Relaxed surfaces of Ta3S8Se (P21/m)

Miller indices refer to the conventional cell with roughly a = 5.0 Å, b = 3.3 Å, c = 26.5 Å, beta = 97.7°. A slab's termination, or an adsorbate's site, needn't be the most stable one. Unless it was free, the lattice is the bulk crystal's, which may come from another functional.

A (203) slab (80 S, 10 Se and 30 Ta atoms), relaxed in r2SCAN+rVV10 with the first 76 atoms held:
120
Lattice="3.3541 0 0 0 57.4676 0 0 0 31.0116" pbc="T T F"
Se 0.839 16.648 12.043
S 0.839 45.268 12.039
S 0.839 6.891 12.112
S 2.516 10.282 12.084
S 0.839 26.137 12.056
S 2.516 29.413 12.067
S 0.839 54.887 12.107
S 0.839 3.414 12.242
S 0.839 22.661 12.189
S 0.839 35.639 12.158
S 0.839 41.75 12.218
Ta 0.839 12.066 12.599
Ta 0.839 50.404 12.604
Ta 0.839 31.158 12.656
Ta 2.516 15.709 13.819
Ta 2.516 34.838 13.815
Ta 2.516 54.085 13.763
S 2.516 5.114 14.229
S 2.516 24.361 14.176
S 2.516 43.492 14.201
S 0.839 17.493 14.335
S 2.516 20.884 14.307
S 2.516 30.356 14.311
Se 0.839 46.341 14.339
S 2.516 49.604 14.261
S 2.516 1.638 14.363
Se 2.516 11.127 14.376
S 0.839 27.112 14.404
S 0.839 36.583 14.408
S 2.516 39.975 14.38
S 0.839 55.83 14.352
S 0.839 7.864 14.454
S 0.839 13.975 14.515
S 0.839 33.107 14.539
S 0.839 52.353 14.486
Ta 0.839 22.629 14.9
Ta 0.839 41.759 14.896
Ta 0.839 3.383 14.953
Ta 2.516 7.063 16.111
Ta 2.516 26.31 16.059
Ta 2.516 45.401 16.116
S 2.516 15.717 16.497
S 2.516 34.807 16.526
S 2.516 54.054 16.473
S 2.516 2.581 16.608
Se 0.839 18.566 16.636
S 2.516 21.829 16.558
S 0.839 28.055 16.648
S 0.839 47.185 16.632
S 2.516 50.577 16.603
S 0.839 8.809 16.705
S 2.516 12.2 16.677
S 2.516 31.33 16.66
Se 2.516 40.82 16.672
S 0.839 56.805 16.7
S 0.839 5.332 16.835
S 0.839 24.578 16.782
S 0.839 37.557 16.75
S 0.839 43.668 16.811
Ta 0.839 13.984 17.192
Ta 0.839 33.076 17.249
Ta 0.839 52.322 17.197
Ta 2.516 17.626 18.412
Ta 2.516 36.756 18.408
Ta 2.516 56.003 18.356
S 2.516 7.032 18.822
S 2.516 26.279 18.769
S 2.516 45.41 18.793
S 0.839 0.28 18.945
S 0.839 19.41 18.928
S 2.516 22.802 18.9
S 2.516 32.273 18.904
S 2.516 51.521 18.854
S 2.516 3.555 18.956
Se 2.516 13.045 18.969
S 2.516 41.893 18.973
Se 0.839 13.856 7.442
S 0.839 33.176 7.708
S 0.839 52.339 7.671
Ta 2.516 13.793 9.362
Ta 2.516 52.162 9.418
Ta 2.516 32.999 9.457
Se 0.839 43.42 9.597
S 0.839 24.386 9.727
S 0.839 5.15 9.783
S 0.839 15.584 9.848
S 0.839 12.064 10.041
S 0.839 53.952 9.977
S 0.839 31.233 10.075
S 0.839 34.77 10.064
S 0.839 50.388 10.05
Ta 2.516 5.142 11.549
Ta 2.516 24.388 11.493
Ta 2.516 43.486 11.521
S 2.516 13.826 11.986
S 2.516 32.923 12.038
S 2.516 52.15 11.985
S 2.516 48.621 12.267
S 0.839 38.54 18.745
S 0.839 15.867 19.025
S 0.839 35.01 19.027
S 0.839 54.237 18.974
Ta 0.839 5.304 19.519
Ta 0.839 24.551 19.462
Ta 0.839 43.674 19.491
S 2.516 52.39 20.947
S 2.516 55.927 20.937
S 2.516 17.629 20.971
S 2.516 33.209 21.035
S 2.516 36.772 20.961
S 2.516 14.109 21.163
S 2.516 24.543 21.228
S 2.516 5.306 21.285
Se 2.516 43.741 21.415
Ta 0.839 15.9 21.65
Ta 0.839 34.998 21.594
Ta 0.839 54.161 21.555
S 2.516 34.821 23.341
S 2.516 53.984 23.303
Se 2.516 15.837 23.57

A (10-1) slab (48 S, 6 Se and 18 Ta atoms), relaxed in r2SCAN+rVV10 with the first 43 atoms held:
72
Lattice="3.3541 0 0 0 26.5508 0 0 0 32.8144" pbc="T T F"
S 2.516 18.988 12.078
S 0.839 24.683 12.421
Ta 0.839 2.536 12.594
S 2.516 4.41 12.691
S 2.516 9.997 12.991
S 0.839 15.782 13.169
S 0.839 21.37 13.469
Ta 2.516 23.244 13.566
S 2.516 1.097 13.74
S 0.839 6.792 14.083
Ta 0.839 11.383 14.228
S 2.516 13.246 14.351
S 2.516 18.852 14.61
S 0.839 24.562 14.852
S 0.839 3.479 15.135
Ta 2.516 5.353 15.231
Se 2.516 9.768 15.423
Se 0.839 15.754 15.708
Ta 0.839 20.169 15.9
S 2.516 22.043 15.996
S 2.516 0.96 16.279
S 0.839 6.67 16.521
S 0.839 12.276 16.78
Ta 2.516 14.139 16.903
S 2.516 18.73 17.048
S 0.839 24.426 17.391
Ta 0.839 2.278 17.565
S 2.516 4.152 17.661
S 2.516 9.74 17.962
S 0.839 15.525 18.14
S 0.839 21.112 18.44
Ta 2.516 22.986 18.537
S 2.516 0.839 18.71
S 0.839 6.534 19.053
Ta 0.839 11.126 19.198
S 2.516 12.989 19.321
S 2.516 18.595 19.581
S 0.839 24.305 19.823
S 0.839 3.221 20.105
Ta 2.516 5.096 20.201
Se 2.516 9.51 20.394
Se 0.839 15.497 20.678
Ta 0.839 19.912 20.871
S 0.839 24.31 7.292
S 0.839 21.55 8.672
Ta 2.516 23.425 8.813
S 0.839 6.425 8.922
S 2.516 19.023 9.933
S 0.839 24.796 10.078
S 0.839 3.636 10.248
Se 0.839 15.208 10.243
Ta 2.516 5.526 10.426
Ta 0.839 20.522 11.027
S 2.516 22.335 11.151
S 2.516 1.064 11.528
S 0.839 6.881 11.739
S 0.839 12.496 11.886
Ta 2.516 14.359 11.975
S 2.516 21.796 20.915
S 2.516 0.756 21.057
S 0.839 6.556 21.281
S 0.839 11.983 21.642
Ta 2.516 13.816 21.799
Ta 0.839 2.104 22.373
S 2.516 19.097 22.436
S 2.516 3.994 22.547
S 2.516 9.493 22.834
S 0.839 15.24 22.979
S 2.516 1.214 23.883
Ta 0.839 10.909 24.034
S 2.516 12.765 24.141
Se 2.516 10.029 25.744

A (103) slab (48 S, 6 Se and 18 Ta atoms), relaxed in r2SCAN+rVV10 with the first 42 atoms held:
72
Lattice="3.3541 0 0 0 32.3524 0 0 0 30.5926" pbc="T T F"
S 2.516 2.118 12.042
S 2.516 12.961 12
S 2.516 23.764 11.971
S 2.516 20.394 12.839
S 2.516 9.562 12.925
S 2.516 31.102 12.913
Ta 0.839 11.415 13.048
Ta 0.839 22.226 13.047
Ta 0.839 0.58 13.118
Ta 2.516 26.069 13.396
Ta 2.516 4.423 13.466
Ta 2.516 15.234 13.465
S 0.839 17.087 13.589
S 0.839 27.899 13.6
S 0.839 6.255 13.674
S 0.839 2.885 14.542
S 0.839 13.688 14.513
S 0.839 24.531 14.471
S 2.516 21.797 14.837
S 2.516 0.149 14.906
Se 2.516 10.876 14.984
Se 0.839 18.625 15.608
S 0.839 29.352 15.687
S 0.839 7.704 15.755
S 2.516 4.97 16.121
S 2.516 15.812 16.079
S 2.516 26.615 16.051
S 2.516 23.246 16.918
S 2.516 1.601 16.993
S 2.516 12.414 17.004
Ta 0.839 14.267 17.128
Ta 0.839 25.078 17.127
Ta 0.839 3.432 17.197
Ta 2.516 7.275 17.545
Ta 2.516 18.086 17.544
Ta 2.516 28.92 17.475
S 0.839 19.939 17.668
S 0.839 30.751 17.679
S 0.839 9.106 17.754
S 0.839 5.737 18.621
S 0.839 16.54 18.592
S 0.839 27.383 18.55
Se 0.839 12.011 7.594
S 0.839 23.101 7.729
S 0.839 1.455 7.8
Ta 2.516 1.635 9.548
Ta 2.516 12.352 9.485
S 0.839 14.22 9.547
Ta 2.516 23.282 9.478
S 0.839 3.514 9.731
S 0.839 25.162 9.661
S 0.839 0.058 10.549
S 0.839 10.823 10.535
S 0.839 21.705 10.479
Se 0.839 15.72 11.422
S 0.839 26.466 11.505
S 0.839 4.821 11.579
S 2.516 24.679 19.013
S 2.516 3.035 19.087
Se 2.516 13.781 19.171
S 2.516 29.443 20.043
S 2.516 7.796 20.114
S 2.516 18.678 20.058
S 2.516 4.339 20.931
S 2.516 25.987 20.862
S 2.516 15.28 21.046
Ta 0.839 27.866 21.044
Ta 0.839 6.219 21.115
Ta 0.839 17.149 21.108
S 2.516 28.046 22.793
S 2.516 6.4 22.863
Se 2.516 17.49 22.998

A (101) slab (48 S, 6 Se and 18 Ta atoms), relaxed in r2SCAN+rVV10 with the first 50 atoms held:
72
Lattice="3.3541 0 0 0 27.8697 0 0 0 34.0322" pbc="T T F"
Se 0.839 16.782 12.185
Ta 2.516 24.547 12.249
Ta 0.839 12.17 12.362
S 0.839 22.762 12.827
S 0.839 26.238 12.98
S 2.516 1.632 13.261
S 2.516 5.107 13.414
S 0.839 7.829 13.864
Ta 2.516 15.7 13.878
Ta 0.839 3.322 13.992
Se 2.516 11.088 14.055
S 0.839 13.915 14.428
S 0.839 17.435 14.539
S 2.516 20.817 14.791
S 2.516 24.293 14.947
Ta 2.516 6.895 15.45
S 0.839 27.016 15.4
Ta 0.839 22.508 15.526
S 2.516 2.386 15.575
S 0.839 5.109 16.029
S 0.839 8.585 16.185
S 2.516 11.967 16.437
S 2.516 15.487 16.548
Se 0.839 18.315 16.921
Ta 2.516 26.08 16.984
Ta 0.839 13.703 17.097
S 2.516 21.573 17.112
S 0.839 24.295 17.562
S 0.839 27.771 17.715
S 2.516 3.164 17.996
S 2.516 6.64 18.149
S 0.839 9.362 18.6
Ta 2.516 17.232 18.614
Ta 0.839 4.855 18.727
Se 2.516 12.62 18.791
S 0.839 15.448 19.164
S 0.839 18.968 19.275
S 2.516 22.35 19.526
S 2.516 25.826 19.682
S 0.839 0.679 20.136
Ta 2.516 8.427 20.185
S 2.516 3.919 20.311
Ta 0.839 24.04 20.261
S 0.839 6.642 20.764
S 0.839 10.118 20.921
S 2.516 13.5 21.172
S 2.516 17.02 21.283
Ta 2.516 27.613 21.719
Ta 0.839 15.236 21.833
S 2.516 23.106 21.847
Se 0.839 14.348 7.377
S 0.839 5.702 9.148
Ta 2.516 14.131 9.286
S 0.839 12.343 9.82
S 0.839 15.88 9.909
S 0.839 24.766 10.502
Ta 2.516 5.394 10.879
S 0.839 3.59 11.387
S 0.839 7.12 11.612
S 2.516 10.427 11.795
S 2.516 13.968 11.897
S 0.839 1.501 22.198
S 0.839 25.825 22.194
S 2.516 4.64 22.57
S 2.516 8.165 22.789
Ta 0.839 6.364 23.304
Se 2.516 15.029 23.742
S 2.516 23.871 24.057
S 2.516 27.431 24.267
Ta 0.839 25.609 24.756
S 2.516 6.068 25.037
S 2.516 25.301 26.485

A (001) slab (16 S, 2 Se and 6 Ta atoms), relaxed in r2SCAN+rVV10 with the first 12 atoms held:
24
Lattice="3.3541 0 0 0 4.9772 0 0 0 38.3785" pbc="T T F"
S 2.516 1.863 13.34
Se 2.516 4.304 13.444
S 0.839 0.583 16.48
S 0.839 3.119 16.485
Ta 2.516 4.34 17.862
S 2.516 1.852 18.936
S 0.839 4.341 19.739
Ta 0.839 1.852 20.812
S 2.516 0.636 22.195
S 2.516 3.071 22.19
S 0.839 1.906 25.219
S 0.839 4.341 25.213
Se 0.839 4.285 7.446
S 0.839 1.753 7.57
Ta 2.516 0.582 9.004
S 2.516 3.053 10.035
S 0.839 0.552 10.87
Ta 0.839 3.026 11.904
Ta 2.516 3.125 26.587
S 2.516 0.637 27.664
S 0.839 3.126 28.467
Ta 0.839 0.637 29.547
S 2.516 1.861 30.915
S 2.516 4.391 30.915
